Computed properties of Ti4Co2AuIn4 (P2/m)

This crystal was built from Ti4Co2AgIn4 (P2/m; itself a constructed crystal) by replacing Ag by Au.

Method
Structure relaxed by r2SCAN in the program VASP. Relaxed separately: PBEsol (VASP), the machine-learned potential SevenNet-l3i5 and BEEF-vdW (VASP).

Computing times, on virtual CPUs of a shared Intel Xeon server
Method | k-points | One run
r2SCAN (VASP) | 5×11×4 | not given
PBEsol (VASP) | 5×11×4 | not given
BEEF-vdW (VASP) | 5×11×4 | not given
SevenNet-l3i5 | n/a | under 1 s on 1 CPU
PBEsol+DMFT (w2dynamics) | 12×6×4 | 14 min on 16 CPUs
One run is the wall time to compute the 11-atom cell from scratch, at fixed geometry with those k-points, plus any analysis of its bands, orbitals and charges, which differs between methods. DMFT's k-points and times are for primitive cells, which can have fewer atoms, and one run covers its bands and all the iterations of its loop.

The properties listed below are for a state with no moment on Co. BEEF-vdW is a GGA with nonlocal correlation for dispersion forces, fitted with surface chemistry in mind. The density of states is a broadened average over interpolated bands, and can be 20% or more from the value at the Fermi level itself.

Structure
data_Ti4Co2AuIn4
_symmetry_space_group_name_H-M 'P2/m'
_symmetry_Int_Tables_number 10
_cell_length_a 7.162
_cell_length_b 3.087
_cell_length_c 8.723
_cell_angle_alpha 90
_cell_angle_beta 95.15
_cell_angle_gamma 90
loop_
_atom_site_label
_atom_site_fract_x
_atom_site_fract_y
_atom_site_fract_z
Ti1 0.3052 0 0.5598
Ti2 0.3176 0 0.1625
Co1 0.4234 0.5 0.3653
Au1 0 0.5 0
In1 0.038 0.5 0.3291
In2 0.6629 0.5 0.1368

Properties
Formation energy (eV/atom): r2SCAN gives −0.317, PBEsol gives −0.340, SevenNet-l3i5 gives −0.347, BEEF-vdW gives −0.236
Volume per atom (Å³): r2SCAN gives 17.46, PBEsol gives 17.03, SevenNet-l3i5 gives 17.92, BEEF-vdW gives 18.06
Bulk modulus (GPa): SevenNet-l3i5 gives 98
Density of states within 0.4 eV of E_F (states/eV per atom): r2SCAN gives 0.66, PBEsol gives 0.72, BEEF-vdW gives 0.78

It has no band gap in r2SCAN, and the states at the Fermi level are mainly Ti d and Co d. Dynamical mean-field theory (PBEsol+DMFT in w2dynamics; U = 7.3 eV and J = 0.88 eV on Co d; U = 3.7 eV and J = 0.57 eV on Ti d) describes the paramagnet at 600 K. Such results depend on U and J. The paramagnet is a Fermi liquid. It has a mass enhancement of 1.2 and no large unscreened d moment.

Stability
At 0 K, SevenNet-l3i5 finds no imaginary vibration in a supercell of 44 atoms.